Relaxed structures from a DFT study of these cases:
- Si on Zn's site with added H near the interface of amorphous HfO2 on amorphous InGaZn4O7
- Si on Zn's site near the interface of amorphous HfO2 on amorphous InGaZn4O7

They can include metastable forms and reference structures, such as a clean host or a free molecule. Learned potentials proposed many of the starting structures, and made any amorphous part.

A periodic cell (Ga11HHf40In11O157SiZn43, charge +3), relaxed in r2SCAN:
264
Lattice="11 0 0 0 11 0 0 0 26.5684" pbc="T T T"
O 4.385 8.607 0.132
O 10.952 7.111 0.549
O 2.939 6.478 0.64
In 1.525 2.504 0.822
O 6.777 8.969 0.918
O 9.728 9.493 0.883
Zn 0.179 10.779 1.039
Zn 7.322 7.104 1.093
O 6.172 5.539 1.315
Zn 5.92 1.79 1.414
Zn 2.836 8.368 1.402
O 1.315 4.462 1.458
O 5.173 10.975 1.541
O 1.836 9.943 1.615
In 8 10.518 1.56
Zn 4.417 6.021 1.918
O 10.889 1.577 1.999
Zn 3.336 0.044 2.161
Zn 10.164 7.923 2.151
O 7.822 1.437 2.301
O 2.651 1.851 2.468
Zn 5.54 9.161 2.494
O 5.464 3.198 2.639
Ga 9.325 2.368 2.717
O 8.918 4.133 2.661
Zn 6.949 4.374 2.678
O 8.43 7.231 2.779
O 4.25 7.808 2.852
Zn 1.491 5.168 3.197
O 3.474 5.412 3.58
O 7.06 9.96 3.595
Zn 0.997 1.831 3.691
In 3.752 3.206 3.715
O 0.123 6.496 3.658
O 10.23 9.177 3.925
O 4.019 10.567 4.04
In 9.08 5.683 4.113
Zn 8.174 8.592 4.331
Zn 5.812 0.254 4.38
O 1.734 3.505 4.435
O 9.966 1.894 4.473
Ga 3.682 7.05 4.524
O 7.117 4.902 4.624
O 2.206 8.316 4.647
Zn 10.095 10.963 4.642
Ga 0.393 7.966 4.737
O 1.285 0.303 5.102
O 5.035 2.06 5.058
Ga 2.731 10.033 5.148
Zn 6.354 3.388 5.428
O 8.301 7.209 5.684
O 5.035 7.399 5.738
Zn 1.046 4.63 5.886
O 10.069 4.944 5.892
Zn 9.555 3.041 6.057
Zn 6.547 6.165 6.073
O 2.401 5.996 6.224
O 9.014 10.593 6.2
O 6.029 10.847 6.419
O 0.133 7.957 6.575
Ga 1.228 1.313 6.657
O 7.761 2.463 6.748
Zn 5.432 8.994 6.726
Zn 4.707 1.329 6.79
O 5.403 4.554 6.898
O 3.179 9.49 6.92
Ga 7.686 0.561 6.979
O 0.415 2.904 6.95
Zn 2.1 7.682 7.208
In 9.506 6.557 7.318
Zn 10.184 9.569 7.308
O 2.899 1.204 7.475
Zn 3.723 5.28 7.451
O 0.482 0.053 7.851
O 7.703 5.537 8.031
In 6.658 3.663 8.381
O 6.365 8.343 8.37
O 5.286 2.049 8.525
Ga 2.638 10.51 8.469
Zn 0.657 3.887 8.677
O 9.4 8.424 8.734
O 7.729 0.305 8.793
O 10.793 5.641 8.769
O 3.418 6.96 8.825
O 2.614 4.153 8.881
O 1.566 8.918 9.023
Zn 3.372 2.385 9.209
H 2.148 8.211 9.374
Ga 0.296 0.927 9.502
Zn 4.65 8.352 9.456
Zn 5.733 0.556 9.64
In 6.776 6.464 9.638
O 4.199 10.25 9.579
O 10.726 2.599 9.815
In 7.652 9.372 9.809
O 2.072 0.695 9.954
O 5.329 4.968 10.08
In 10.781 8.925 10.287
O 7.373 3.188 10.409
In 3.29 5.516 10.408
Zn 8.211 1.403 10.461
Ga 10.339 5.873 10.488
O 10.174 10.89 10.461
O 8.516 6.155 10.894
O 6.009 7.97 10.892
O 4.061 2.149 11.049
O 0.725 7.164 11.082
O 6.901 10.995 11.121
Zn 5.567 3.396 11.353
O 8.93 8.866 11.492
In 3.362 10.981 11.55
Zn 8.435 4.293 11.653
O 10.492 4.551 11.736
Zn 10.742 2.596 11.788
O 3.41 7.354 11.759
O 1.692 9.464 11.897
O 2.375 4.718 12.149
Si 1.885 7.869 12.101
O 9.047 1.628 12.302
Zn 9.354 10.657 12.275
Zn 2.72 2.674 12.408
Zn 8.266 7.392 12.577
Ga 5.1 8.017 12.615
O 4.76 9.82 12.597
O 0.994 1.816 13
Zn 6.419 10.817 12.999
O 5.138 4.008 13.171
Zn 0.56 5.415 13.157
O 6.495 7.015 13.386
O 3.654 0.944 13.456
O 8.184 4.122 13.547
O 1.464 7.278 13.556
O 6.539 1.635 13.824
Zn 3.51 4.975 13.781
O 9.627 6.651 13.803
Ga 8.27 2.297 13.921
O 10.219 9.995 13.858
Zn 0.958 10.984 13.901
Zn 6.472 5.079 13.98
O 7.236 9.573 14.264
O 2.916 3.168 14.402
Zn 10.677 8.159 14.396
O 4.487 8.191 14.596
Zn 4.033 10.284 14.603
Hf 4.792 2.227 14.708
O 10.927 4.308 14.65
O 2.124 9.749 14.907
Hf 1.105 2.733 15.054
O 9.355 1.519 15.188
Hf 9.247 5.284 15.346
O 3.012 5.78 15.433
Hf 8.782 10.284 15.434
Hf 2.568 7.754 15.467
Hf 6.522 7.853 15.527
O 7.25 5.901 15.592
O 0.976 0.916 15.714
O 4.747 0.67 16.01
O 5.053 3.787 16.013
O 0.632 7.66 16.043
O 8.496 8.302 16.099
O 8.189 3.732 16.17
O 7.564 0.429 16.552
O 10.386 9.861 16.569
O 1.813 3.372 16.824
O 5.331 6.587 16.962
O 5.866 9.109 16.98
Hf 1.381 10.338 16.984
O 9.748 5.978 17.127
Hf 8.748 2.071 17.231
Hf 3.355 4.702 17.182
O 2.928 8.814 17.15
Hf 6.592 4.701 17.368
Hf 10.21 7.944 17.527
Hf 5.843 0.085 17.68
O 10.206 3.476 18.068
O 2.009 0.764 18.157
Hf 4.491 7.928 18.201
O 10.18 0.951 18.251
O 7.236 2.868 18.299
O 2.968 6.311 18.34
Hf 0.887 2.337 18.543
O 4.877 4.298 18.488
O 0.52 9.272 18.628
O 7.64 5.802 18.712
O 8.815 8.657 18.904
O 7.465 0.297 19.012
O 4.717 9.903 18.959
O 5.097 1.516 19.2
O 2.292 3.866 19.198
Hf 9.527 5.116 19.191
O 0.179 6.713 19.196
Hf 9.306 10.619 19.597
O 5.62 7.43 19.83
Hf 4.171 3.27 20.097
Hf 1.764 5.683 20.134
Hf 7.175 2.014 20.32
Hf 7.654 7.719 20.296
O 8.612 3.647 20.384
O 0.581 2.037 20.513
Hf 1.116 8.874 20.474
Hf 4.358 0.013 20.562
O 2.396 10.392 20.616
O 2.69 7.564 20.692
O 8.95 1.15 20.837
O 10.898 4.68 20.765
O 8.931 6.402 20.933
O 10.836 10.382 21.036
O 5.879 3.446 21.105
O 3.33 1.727 21.159
O 3.515 4.97 21.227
O 8.315 9.53 21.266
O 6.146 0.551 21.448
Hf 9.96 2.769 21.596
Hf 4.678 7.376 21.691
Hf 1.573 0.824 21.868
O 4.71 9.453 21.863
O 10.941 7.95 22.034
O 6.699 7.986 22.162
O 1.371 5.887 22.336
Hf 10.156 5.915 22.499
O 7.84 2.551 22.672
O 5.725 5.891 22.654
Hf 6.58 10.038 22.71
O 1.649 3.124 22.888
Hf 9.905 9.873 22.87
O 10.813 1.14 22.978
Hf 6.505 4.074 22.984
O 1.517 9.697 22.967
O 10.262 3.951 23.238
Hf 2.86 4.57 23.153
O 3.57 7.351 23.376
O 8.245 5.486 23.453
Hf 1.532 7.672 23.453
O 8.275 10.884 23.55
O 4.584 3.464 23.621
O 2.466 0.918 23.74
O 8.847 8.253 23.766
Hf 7.093 7.087 24.103
O 5.704 0.6 24.245
Hf 0.452 2.48 24.522
O 10.945 6.722 24.479
O 6.052 8.904 24.504
Hf 7.734 1.499 24.647
O 2.433 5.687 24.823
O 10.746 9.709 24.771
Hf 4.064 1.861 24.861
Zn 9.083 4.161 24.931
O 7.14 3.563 24.977
Hf 1.828 10.426 24.96
O 9.504 2.095 25.155
O 5.591 6.117 25.263
O 2.121 8.422 25.275
O 2.353 2.94 25.503
Hf 3.902 7.16 25.456
Hf 9.846 8.101 25.642
O 3.633 0.024 25.812
O 10.934 4.123 25.754
O 8.181 7.009 25.91
O 0.832 0.881 26.038
Hf 5.539 10.181 26.07
O 7.256 0.4 26.32
Zn 5.877 4.395 26.268
O 5.048 2.618 26.417
Hf 1.08 5.637 26.394

A periodic cell (Ga11HHf40In11O157SiZn43, charge +3), relaxed in HSE06:
264
Lattice="11 0 0 0 11 0 0 0 26.5684" pbc="T T T"
O 4.388 8.605 0.105
O 10.951 7.111 0.541
O 2.936 6.482 0.617
In 1.538 2.506 0.816
O 6.778 8.966 0.911
O 9.726 9.496 0.891
Zn 0.184 10.786 1.036
Zn 7.323 7.094 1.083
O 6.162 5.535 1.314
Zn 5.917 1.782 1.403
O 1.328 4.462 1.434
Zn 2.835 8.38 1.362
In 7.995 10.512 1.541
O 5.165 10.969 1.53
O 1.837 9.948 1.617
Zn 4.407 6.037 1.907
O 10.906 1.591 1.993
Zn 10.162 7.915 2.15
Zn 3.332 0.052 2.175
O 7.847 1.417 2.281
O 2.656 1.866 2.46
Zn 5.545 9.17 2.481
O 5.469 3.177 2.648
Ga 9.333 2.359 2.707
O 8.914 4.118 2.674
Zn 6.94 4.372 2.679
O 8.437 7.207 2.778
O 4.241 7.825 2.832
Zn 1.499 5.162 3.178
O 3.481 5.423 3.58
O 7.059 9.95 3.593
Zn 1.003 1.838 3.693
In 3.759 3.208 3.708
O 0.123 6.481 3.667
O 10.233 9.164 3.94
In 9.079 5.666 4.113
O 4.005 10.568 4.055
Zn 8.18 8.569 4.312
Zn 5.801 0.233 4.4
O 1.749 3.513 4.42
O 9.973 1.885 4.461
Ga 3.696 7.072 4.497
O 7.116 4.892 4.621
Ga 0.388 7.947 4.743
O 2.204 8.305 4.671
Zn 10.094 10.955 4.657
O 1.29 0.305 5.117
O 5.022 2.076 5.069
Ga 2.723 10.026 5.161
Zn 6.354 3.388 5.454
O 8.299 7.191 5.688
O 5.036 7.414 5.717
Zn 1.044 4.615 5.883
O 10.061 4.931 5.887
Zn 6.534 6.165 6.044
Zn 9.564 3.023 6.052
O 9.026 10.612 6.225
O 2.389 5.97 6.26
O 6.035 10.848 6.429
O 0.119 7.939 6.576
Ga 1.234 1.297 6.679
Zn 4.706 1.333 6.797
O 7.764 2.459 6.763
Zn 5.427 8.988 6.754
O 5.42 4.571 6.923
O 3.177 9.485 6.928
Ga 7.686 0.561 6.996
O 0.426 2.891 6.952
Zn 2.093 7.667 7.203
In 9.498 6.532 7.316
Zn 10.181 9.554 7.316
O 2.902 1.187 7.492
Zn 3.718 5.268 7.474
O 0.49 0.042 7.868
O 7.72 5.524 8.078
In 6.666 3.665 8.392
O 6.361 8.337 8.402
O 5.301 2.053 8.53
Ga 2.643 10.493 8.484
Zn 0.659 3.876 8.689
O 9.4 8.414 8.743
O 7.725 0.288 8.804
O 10.775 5.625 8.774
O 2.62 4.142 8.906
O 3.41 6.957 8.862
O 1.571 8.902 9.032
Zn 3.383 2.374 9.22
H 2.152 8.184 9.357
Ga 0.312 0.903 9.52
Zn 4.648 8.342 9.496
Zn 5.734 0.541 9.635
O 4.202 10.242 9.589
In 6.775 6.454 9.656
O 10.755 2.575 9.828
In 7.658 9.362 9.816
O 2.083 0.671 9.969
O 5.327 4.971 10.095
In 10.782 8.908 10.279
O 7.367 3.183 10.415
In 3.294 5.507 10.421
Zn 8.194 1.397 10.478
Ga 10.328 5.868 10.488
O 10.198 10.865 10.474
O 8.512 6.146 10.905
O 6.012 7.946 10.912
O 4.063 2.131 11.056
O 0.712 7.163 11.092
O 6.907 10.977 11.123
Zn 5.555 3.392 11.36
O 8.931 8.852 11.483
In 3.365 10.97 11.562
Zn 8.438 4.284 11.657
O 10.488 4.545 11.729
Zn 10.744 2.588 11.798
O 3.407 7.341 11.778
O 1.705 9.453 11.9
O 2.38 4.713 12.15
Si 1.884 7.863 12.103
O 9.048 1.618 12.306
Zn 9.361 10.637 12.275
Zn 2.728 2.671 12.42
Zn 8.266 7.384 12.579
Ga 5.096 8.015 12.629
O 4.757 9.815 12.599
O 0.998 1.819 13.018
Zn 6.408 10.817 13.002
O 5.138 4.011 13.184
Zn 0.525 5.424 13.163
O 6.494 7.024 13.405
O 3.67 0.945 13.456
O 8.181 4.112 13.552
O 1.458 7.28 13.557
O 6.536 1.634 13.826
Zn 3.499 4.969 13.789
O 9.63 6.64 13.809
Ga 8.264 2.288 13.917
O 10.205 9.993 13.875
Zn 0.935 10.989 13.929
Zn 6.477 5.081 13.989
O 7.237 9.588 14.284
O 2.922 3.161 14.416
Zn 10.666 8.156 14.411
O 4.484 8.194 14.6
Zn 4.025 10.292 14.617
Hf 4.797 2.234 14.714
O 10.923 4.299 14.658
O 2.119 9.759 14.921
Hf 1.109 2.734 15.062
O 9.328 1.517 15.197
Hf 9.241 5.276 15.354
O 3.006 5.786 15.445
Hf 2.567 7.758 15.458
Hf 6.529 7.86 15.534
Hf 8.779 10.288 15.458
O 7.253 5.906 15.601
O 0.957 0.924 15.731
O 4.753 0.679 16.014
O 5.052 3.794 16.021
O 0.636 7.676 16.05
O 8.503 8.304 16.099
O 8.176 3.74 16.181
O 7.566 0.429 16.581
O 10.383 9.863 16.596
O 1.812 3.372 16.829
O 5.339 6.593 16.965
O 5.869 9.112 16.989
Hf 1.377 10.329 16.989
O 9.747 5.98 17.124
O 2.937 8.807 17.139
Hf 8.742 2.081 17.237
Hf 3.349 4.705 17.19
Hf 6.586 4.707 17.374
Hf 10.22 7.938 17.54
Hf 5.838 0.089 17.688
O 10.205 3.476 18.058
O 1.991 0.759 18.161
Hf 4.496 7.935 18.196
O 10.158 0.959 18.269
O 7.23 2.868 18.304
O 2.973 6.312 18.355
Hf 0.879 2.335 18.542
O 4.872 4.301 18.488
O 0.555 9.242 18.63
O 7.643 5.81 18.717
O 8.827 8.658 18.915
O 7.443 0.293 19.034
O 4.705 9.909 18.96
O 5.092 1.518 19.206
O 2.29 3.869 19.19
Hf 9.525 5.114 19.191
O 0.169 6.687 19.187
Hf 9.282 10.625 19.609
O 5.619 7.442 19.832
Hf 4.165 3.274 20.095
Hf 1.76 5.686 20.131
Hf 7.165 2.017 20.325
Hf 7.656 7.713 20.291
O 8.611 3.641 20.379
O 0.57 2.044 20.512
Hf 1.123 8.895 20.491
Hf 4.359 0.021 20.565
O 2.398 10.407 20.639
O 2.675 7.561 20.713
O 8.937 1.152 20.848
O 10.89 4.68 20.766
O 8.93 6.398 20.929
O 10.823 10.382 21.031
O 5.872 3.451 21.103
O 3.328 1.735 21.15
O 3.493 4.949 21.232
O 8.308 9.53 21.269
O 6.136 0.558 21.457
Hf 9.949 2.766 21.596
Hf 4.682 7.39 21.692
Hf 1.571 0.849 21.871
O 4.722 9.456 21.857
O 10.942 7.942 22.029
O 6.703 7.982 22.157
O 1.362 5.876 22.336
Hf 10.155 5.91 22.488
O 7.827 2.558 22.669
O 5.718 5.899 22.653
Hf 6.591 10.036 22.701
O 1.634 3.096 22.888
Hf 9.911 9.872 22.874
O 10.813 1.137 22.984
Hf 6.493 4.081 22.98
O 1.485 9.692 22.96
Hf 2.839 4.55 23.148
O 10.254 3.95 23.232
O 8.239 5.492 23.445
O 3.568 7.364 23.37
Hf 1.529 7.663 23.445
O 8.278 10.886 23.548
O 4.571 3.469 23.619
O 2.492 0.895 23.723
O 8.85 8.262 23.769
Hf 7.098 7.093 24.101
O 5.706 0.607 24.249
Hf 0.429 2.482 24.53
O 10.945 6.726 24.474
O 6.065 8.913 24.489
Hf 7.723 1.5 24.636
O 2.428 5.692 24.805
O 10.746 9.711 24.777
Hf 4.061 1.856 24.857
Zn 9.071 4.165 24.921
Hf 1.827 10.427 24.944
O 7.128 3.564 24.964
O 9.488 2.106 25.157
O 5.593 6.128 25.257
O 2.121 8.425 25.259
Hf 3.898 7.158 25.437
O 2.342 2.935 25.492
Hf 9.849 8.103 25.639
O 10.928 4.132 25.745
O 3.633 0.024 25.8
O 8.189 7.009 25.903
O 0.837 0.886 26.027
Hf 5.539 10.182 26.061
O 7.25 0.399 26.314
Zn 5.869 4.397 26.256
O 5.038 2.62 26.411
Hf 1.077 5.64 26.378

A periodic cell (Ga11HHf40In11O157SiZn43, charge +3), relaxed in HSE06:
264
Lattice="11 0 0 0 11 0 0 0 26.5684" pbc="T T T"
O 4.4 8.628 0.127
O 10.957 7.12 0.531
O 2.959 6.497 0.647
In 1.514 2.507 0.856
O 6.799 8.983 0.896
O 9.736 9.506 0.867
Zn 0.19 10.79 1.049
Zn 7.351 7.113 1.092
O 6.183 5.551 1.296
Zn 5.925 1.801 1.413
Zn 2.861 8.391 1.396
O 1.321 4.47 1.47
In 8.012 10.526 1.543
O 5.17 10.992 1.507
O 1.871 9.975 1.555
Zn 4.436 6.035 1.933
O 10.915 1.579 2.022
Zn 3.34 0.076 2.185
Zn 10.194 7.938 2.155
O 7.859 1.438 2.276
O 2.662 1.885 2.49
Zn 5.567 9.194 2.467
O 5.465 3.215 2.628
O 8.96 4.13 2.627
Zn 6.979 4.369 2.635
Ga 9.349 2.368 2.723
O 8.463 7.237 2.774
O 4.286 7.837 2.845
Zn 1.51 5.17 3.216
O 3.488 5.453 3.605
O 0.152 6.516 3.649
O 7.073 9.965 3.573
Zn 1.023 1.867 3.732
In 3.777 3.223 3.732
O 10.272 9.184 3.919
O 4.022 10.588 4.035
In 9.13 5.68 4.076
Zn 8.241 8.635 4.341
Zn 5.814 0.233 4.41
O 9.993 1.908 4.479
O 1.777 3.543 4.459
Ga 3.649 7.132 4.484
O 7.179 4.872 4.558
O 2.209 8.384 4.59
Zn 10.133 10.973 4.667
Ga 0.424 7.965 4.754
O 1.307 0.332 5.136
O 5.035 2.094 5.078
Ga 2.755 10.063 5.179
Zn 6.412 3.377 5.426
O 8.303 7.2 5.67
O 4.972 7.323 5.793
O 10.088 4.968 5.871
Zn 6.615 6.187 5.916
Zn 1.105 4.653 5.954
Zn 9.591 3.066 6.066
O 8.941 10.517 6.118
O 2.34 6.111 6.286
O 6.03 10.854 6.416
O 0.079 7.956 6.559
Ga 1.215 1.338 6.698
O 7.79 2.458 6.736
Zn 4.684 1.32 6.798
O 5.539 4.627 6.843
Zn 5.364 9.001 6.796
Ga 7.695 0.555 6.947
O 3.322 9.534 6.893
O 0.454 2.965 6.962
Zn 4.048 5.77 7.109
In 9.513 6.544 7.311
Zn 10.177 9.592 7.282
O 2.872 1.144 7.511
Zn 1.958 7.65 7.512
O 0.228 0.231 7.803
O 7.816 5.485 8.153
In 6.662 3.677 8.378
O 6.398 8.345 8.405
O 5.292 2.072 8.509
Ga 2.678 10.437 8.492
Zn 0.599 3.858 8.742
O 3.628 6.926 8.719
O 9.402 8.412 8.698
O 7.751 0.304 8.76
O 10.797 5.651 8.796
O 1.546 9.006 8.886
O 2.494 4.025 9.082
Zn 3.356 2.326 9.237
Ga 0.281 0.926 9.51
Zn 4.681 8.368 9.503
O 4.245 10.259 9.598
Zn 5.772 0.606 9.673
In 6.854 6.466 9.657
In 7.727 9.385 9.754
O 10.6 2.565 9.872
O 2.053 0.681 9.969
O 5.44 4.914 10.064
In 10.893 8.921 10.141
In 3.427 5.489 10.195
Zn 8.331 1.385 10.395
O 7.375 3.107 10.393
Ga 10.404 5.867 10.53
O 10.188 10.841 10.455
O 6.012 7.875 10.921
O 8.594 6.048 10.987
O 4.164 1.991 11.05
O 0.728 7.192 11.071
O 6.994 10.963 11.107
Zn 5.572 3.334 11.35
O 8.961 8.789 11.427
In 3.382 10.882 11.525
Zn 8.347 4.226 11.624
Zn 10.721 2.613 11.832
H 1.624 4.587 11.832
O 10.897 4.616 11.791
O 3.412 7.239 11.766
O 1.782 9.431 11.917
O 2.598 4.546 11.977
Si 1.906 7.831 12.075
Zn 9.328 10.588 12.209
O 9.063 1.621 12.312
Zn 2.81 2.482 12.431
Zn 8.249 7.409 12.576
Ga 5.086 7.961 12.614
O 4.787 9.768 12.588
O 1.004 1.837 13.018
Zn 6.422 10.8 12.961
O 5.156 4.006 13.168
Zn 0.171 5.671 13.401
O 6.49 7.009 13.429
O 3.667 0.885 13.469
O 8.22 4.106 13.521
O 1.445 7.271 13.543
O 6.537 1.619 13.83
Zn 3.535 4.939 13.794
O 10.173 10.036 13.837
Ga 8.271 2.281 13.901
O 9.566 6.708 13.928
Zn 0.923 10.995 13.918
Zn 6.52 5.063 13.977
O 7.229 9.57 14.273
O 2.92 3.148 14.384
Zn 10.655 8.263 14.484
O 4.449 8.181 14.616
Zn 4.012 10.238 14.609
Hf 4.797 2.196 14.724
O 10.849 4.328 14.777
O 2.073 9.736 14.942
Hf 1.089 2.765 15.041
O 9.31 1.526 15.212
O 2.99 5.772 15.41
Hf 8.746 10.291 15.432
Hf 9.219 5.331 15.537
Hf 2.521 7.746 15.49
Hf 6.495 7.852 15.546
O 7.231 5.898 15.633
O 0.967 0.956 15.705
O 4.735 0.66 16.024
O 5.03 3.771 16.011
O 0.591 7.544 16.049
O 8.482 8.31 16.123
O 8.168 3.758 16.215
O 10.428 9.818 16.462
O 7.54 0.422 16.558
O 1.78 3.4 16.813
O 5.297 6.586 16.969
O 5.826 9.106 16.981
Hf 1.375 10.41 17.003
Hf 8.723 2.06 17.241
Hf 3.332 4.695 17.17
O 2.855 8.818 17.187
O 9.746 6.023 17.31
Hf 6.532 4.677 17.392
Hf 10.226 8.012 17.57
Hf 5.833 0.082 17.697
O 2.012 0.847 18.146
O 10.161 3.477 18.082
O 10.172 0.959 18.212
Hf 4.46 7.93 18.214
O 7.207 2.855 18.311
O 2.955 6.305 18.307
O 4.83 4.262 18.486
Hf 0.864 2.387 18.558
O 0.379 9.477 18.64
O 7.551 5.756 18.744
O 8.783 8.679 18.889
O 7.477 0.293 19.005
O 4.704 9.899 18.956
O 5.083 1.498 19.213
O 2.278 3.879 19.192
Hf 9.401 5.058 19.256
O 0.363 7.021 19.32
Hf 9.346 10.621 19.592
O 5.628 7.473 19.828
Hf 4.143 3.252 20.112
Hf 1.799 5.723 20.125
Hf 7.15 1.977 20.33
Hf 7.647 7.767 20.314
O 8.574 3.627 20.411
Hf 1.073 8.806 20.415
O 0.576 2.045 20.526
O 2.754 7.6 20.644
O 2.377 10.36 20.558
Hf 4.326 10.992 20.559
O 10.896 4.742 20.697
O 8.954 1.146 20.819
O 8.948 6.436 20.893
O 5.858 3.424 21.102
O 10.854 10.371 21.057
O 3.302 1.697 21.169
O 3.53 5 21.184
O 8.341 9.535 21.258
O 6.127 0.535 21.438
Hf 9.952 2.738 21.622
Hf 4.679 7.413 21.684
Hf 1.554 0.752 21.844
O 4.684 9.471 21.896
O 10.935 7.999 22.06
O 6.692 8.023 22.165
O 1.38 5.955 22.301
Hf 10.182 5.934 22.475
O 5.732 5.905 22.625
O 7.837 2.542 22.656
Hf 6.546 10.073 22.754
O 10.818 1.188 22.945
Hf 9.872 9.87 22.862
O 1.713 3.272 22.972
Hf 6.525 4.091 22.96
O 1.605 9.734 22.974
Hf 2.935 4.696 23.149
O 10.278 3.983 23.193
O 8.253 5.516 23.403
O 3.548 7.281 23.354
Hf 1.52 7.721 23.465
O 8.268 10.9 23.545
O 4.607 3.505 23.626
O 2.365 1.006 23.761
O 8.825 8.283 23.776
Hf 7.097 7.095 24.096
O 5.722 0.596 24.224
Hf 0.531 2.492 24.509
O 10.94 6.738 24.454
O 6.029 8.899 24.502
Hf 7.751 1.524 24.651
O 10.781 9.676 24.727
Hf 4.056 1.904 24.854
O 7.178 3.596 24.942
Zn 9.129 4.162 24.901
O 2.439 5.705 24.857
Hf 1.84 10.454 24.971
O 9.534 2.119 25.099
O 5.587 6.131 25.238
O 2.155 8.442 25.265
Hf 3.905 7.182 25.459
O 2.396 2.923 25.592
Hf 9.848 8.104 25.637
O 3.657 0.043 25.747
O 10.978 4.125 25.732
O 8.192 7 25.893
O 0.828 0.891 26.039
Hf 5.552 10.201 26.065
Zn 5.903 4.415 26.238
O 7.278 0.405 26.303
O 5.115 2.614 26.369
Hf 1.096 5.636 26.415
